Relaxed structures: Zr3Ni4Ge4

Biaxial strain was applied to Zr3Ni4Ge4 in the (001) plane. Positive strain is tensile. The atoms and the rest of the lattice relaxed, so that the only stress is the imposed one.

Zr3Ni4Ge4 (Immm), -2.4% biaxial strain in the (001) plane, relaxed in r2SCAN (VASP):
{"group": "Immm", "cell": {"a": 3.824, "b": 6.344, "c": 13.149}, "sites": [["Ge", "4h", 0, 0.1986, 0.5], ["Ge", "4i", 0, 0, 0.2129], ["Ni", "8l", 0, 0.2997, 0.3254], ["Zr", "2a", 0, 0, 0], ["Zr", "4j", 0, 0.5, 0.1293]]}

Zr3Ni4Ge4 (Immm), -2.4% biaxial strain in the (001) plane, relaxed in PBEsol (VASP):
{"group": "Immm", "cell": {"a": 3.804, "b": 6.307, "c": 13.076}, "sites": [["Ge", "4h", 0, 0.1988, 0.5], ["Ge", "4i", 0, 0, 0.2132], ["Ni", "8l", 0, 0.2998, 0.3256], ["Zr", "2a", 0, 0, 0], ["Zr", "4j", 0, 0.5, 0.1285]]}

Zr3Ni4Ge4 (Immm), -1.2% biaxial strain in the (001) plane, relaxed in r2SCAN (VASP):
{"group": "Immm", "cell": {"a": 3.871, "b": 6.422, "c": 13.035}, "sites": [["Ge", "4h", 0, 0.199, 0.5], ["Ge", "4i", 0, 0, 0.2129], ["Ni", "8l", 0, 0.3002, 0.3239], ["Zr", "2a", 0, 0, 0], ["Zr", "4j", 0, 0.5, 0.1288]]}

Zr3Ni4Ge4 (Immm), -1.2% biaxial strain in the (001) plane, relaxed in PBEsol (VASP):
{"group": "Immm", "cell": {"a": 3.851, "b": 6.385, "c": 12.96}, "sites": [["Ge", "4h", 0, 0.1992, 0.5], ["Ge", "4i", 0, 0, 0.2133], ["Ni", "8l", 0, 0.3004, 0.3241], ["Zr", "2a", 0, 0, 0], ["Zr", "4j", 0, 0.5, 0.128]]}

Zr3Ni4Ge4 (Immm), +1.2% biaxial strain in the (001) plane, relaxed in r2SCAN (VASP):
{"group": "Immm", "cell": {"a": 3.965, "b": 6.578, "c": 12.84}, "sites": [["Ge", "4h", 0, 0.1997, 0.5], ["Ge", "4i", 0, 0, 0.2137], ["Ni", "8l", 0, 0.3014, 0.3218], ["Zr", "2a", 0, 0, 0], ["Zr", "4j", 0, 0.5, 0.1278]]}

Zr3Ni4Ge4 (Immm), +1.2% biaxial strain in the (001) plane, relaxed in PBEsol (VASP):
{"group": "Immm", "cell": {"a": 3.944, "b": 6.54, "c": 12.768}, "sites": [["Ge", "4h", 0, 0.1999, 0.5], ["Ge", "4i", 0, 0, 0.2141], ["Ni", "8l", 0, 0.3019, 0.322], ["Zr", "2a", 0, 0, 0], ["Zr", "4j", 0, 0.5, 0.1271]]}

Zr3Ni4Ge4 (Immm), +2.4% biaxial strain in the (001) plane, relaxed in r2SCAN (VASP):
{"group": "Immm", "cell": {"a": 4.012, "b": 6.656, "c": 12.757}, "sites": [["Ge", "4h", 0, 0.1999, 0.5], ["Ge", "4i", 0, 0, 0.2142], ["Ni", "8l", 0, 0.302, 0.321], ["Zr", "2a", 0, 0, 0], ["Zr", "4j", 0, 0.5, 0.1275]]}

Zr3Ni4Ge4 (Immm), +2.4% biaxial strain in the (001) plane, relaxed in PBEsol (VASP):
{"group": "Immm", "cell": {"a": 3.991, "b": 6.618, "c": 12.685}, "sites": [["Ge", "4h", 0, 0.2001, 0.5], ["Ge", "4i", 0, 0, 0.2147], ["Ni", "8l", 0, 0.3026, 0.3212], ["Zr", "2a", 0, 0, 0], ["Zr", "4j", 0, 0.5, 0.1268]]}

Zr3Ni4Ge4 (Immm), +2.4% biaxial strain in the (001) plane, other dimensions held, relaxed in r2SCAN (VASP):
{"group": "Immm", "cell": {"a": 4.012, "b": 6.656, "c": 12.932}, "sites": [["Ge", "4h", 0, 0.1998, 0.5], ["Ge", "4i", 0, 0, 0.2139], ["Ni", "8l", 0, 0.3013, 0.3213], ["Zr", "2a", 0, 0, 0], ["Zr", "4j", 0, 0.5, 0.1281]]}

Zr3Ni4Ge4 (Immm), +2.4% biaxial strain in the (001) plane, other dimensions held, relaxed in PBEsol (VASP):
{"group": "Immm", "cell": {"a": 3.991, "b": 6.618, "c": 12.859}, "sites": [["Ge", "4h", 0, 0.2, 0.5], ["Ge", "4i", 0, 0, 0.2143], ["Ni", "8l", 0, 0.3019, 0.3216], ["Zr", "2a", 0, 0, 0], ["Zr", "4j", 0, 0.5, 0.1274]]}
